Relaxed surfaces of Sr9In3O2 (P-3m1)

Miller indices refer to the conventional cell with roughly a = 7.5 Å, c = 9.2 Å. A slab's termination, or an adsorbate's site, needn't be the most stable one. Unless it was free, the lattice is the bulk crystal's, which may come from another functional.

A (11-22) slab (24 In, 16 O and 72 Sr atoms, net moment 5.4 μB), relaxed in r2SCAN with the first 44 atoms held:
112
Lattice="12.9341 0 0 0 23.6359 0 0 0 26.9756" pbc="T T F"
In 10.778 2.355 11.544
O 4.311 8.27 11.548
In 10.778 14.173 11.544
O 4.311 20.088 11.548
Sr 4.223 2.449 11.62
Sr 4.223 14.266 11.62
Sr 3.234 5.92 12.041
Sr 9.701 5.92 12.041
Sr 3.234 17.738 12.041
Sr 9.701 17.738 12.041
O 2.156 3.57 12.534
Sr 2.244 9.391 12.462
In 8.623 9.484 12.538
O 2.156 15.388 12.534
Sr 2.244 21.209 12.462
In 8.623 21.302 12.538
Sr 1.122 1.317 13.007
Sr 1.122 13.135 13.007
Sr 7.589 1.221 13.126
Sr 7.589 13.039 13.126
Sr 0 4.74 13.488
In 6.467 4.74 13.488
Sr 0 16.558 13.488
In 6.467 16.558 13.488
Sr 5.345 8.26 13.85
Sr 5.345 20.078 13.85
Sr 11.812 8.163 13.968
Sr 11.812 19.981 13.968
O 10.778 5.911 14.442
In 4.311 11.814 14.438
O 10.778 17.729 14.442
In 4.311 23.632 14.438
Sr 10.69 0.089 14.513
Sr 10.69 11.907 14.513
Sr 3.234 3.56 14.935
Sr 9.701 3.56 14.935
Sr 3.234 15.378 14.935
Sr 9.701 15.378 14.935
O 8.623 1.21 15.427
Sr 8.711 7.032 15.356
In 2.156 7.125 15.432
O 8.623 13.028 15.427
Sr 8.711 18.85 15.356
In 2.156 18.943 15.432
Sr 4.389 1.053 7.886
Sr 12.32 11.998 7.893
Sr 4.261 13.323 7.861
Sr 12.713 21.093 7.991
In 6.313 21.58 8.096
Sr 12.027 0.97 8.309
Sr 10.768 4.914 8.821
Sr 10.748 16.74 8.774
O 10.886 22.443 8.804
O 10.697 10.662 8.929
In 4.363 4.719 9.004
Sr 2.693 8.151 9.032
In 4.325 16.561 9.051
Sr 3.365 20.003 9.125
Sr 9.418 20.098 9.095
Sr 9.846 8.381 9.208
Sr 8.72 23.616 9.359
Sr 8.843 11.953 9.553
O 8.784 5.97 9.759
O 8.777 17.772 9.771
In 1.93 23.454 9.815
Sr 7.562 3.789 9.948
In 2.155 11.733 9.887
Sr 7.503 15.666 9.958
Sr 1.223 3.672 10.078
Sr 1.15 15.343 10.085
Sr 6.506 7.095 10.509
Sr 6.496 18.943 10.595
In 12.903 18.888 10.628
In 12.858 7.034 10.742
Sr 5.286 10.533 11.026
Sr 11.87 10.574 11.015
Sr 11.65 22.403 11.106
Sr 5.349 22.419 11.166
Sr 7.585 22.515 15.809
Sr 7.648 10.766 15.949
Sr 1.284 22.531 15.87
Sr 1.064 10.724 15.961
In 0.076 14.264 16.234
In 0.031 2.411 16.348
Sr 6.438 2.355 16.381
Sr 6.428 14.203 16.467
Sr 11.784 5.955 16.891
Sr 11.711 17.627 16.898
Sr 5.431 5.632 17.017
Sr 5.372 17.51 17.028
In 10.779 9.565 17.089
O 4.157 3.526 17.205
O 4.15 15.329 17.217
In 11.004 21.48 17.16
Sr 4.091 9.345 17.423
Sr 4.214 21.318 17.617
Sr 3.088 12.917 17.768
Sr 3.516 1.2 17.881
Sr 9.569 1.295 17.85
In 8.609 4.737 17.924
Sr 10.241 13.147 17.944
O 2.237 10.637 18.046
In 8.572 16.579 17.972
Sr 2.186 4.558 18.201
Sr 2.166 16.384 18.155
O 2.048 22.491 18.172
Sr 0.907 20.328 18.667
In 6.621 23.354 18.88
Sr 0.221 0.205 18.984
Sr 8.673 7.975 19.114
Sr 0.614 9.3 19.082
Sr 8.545 20.246 19.09
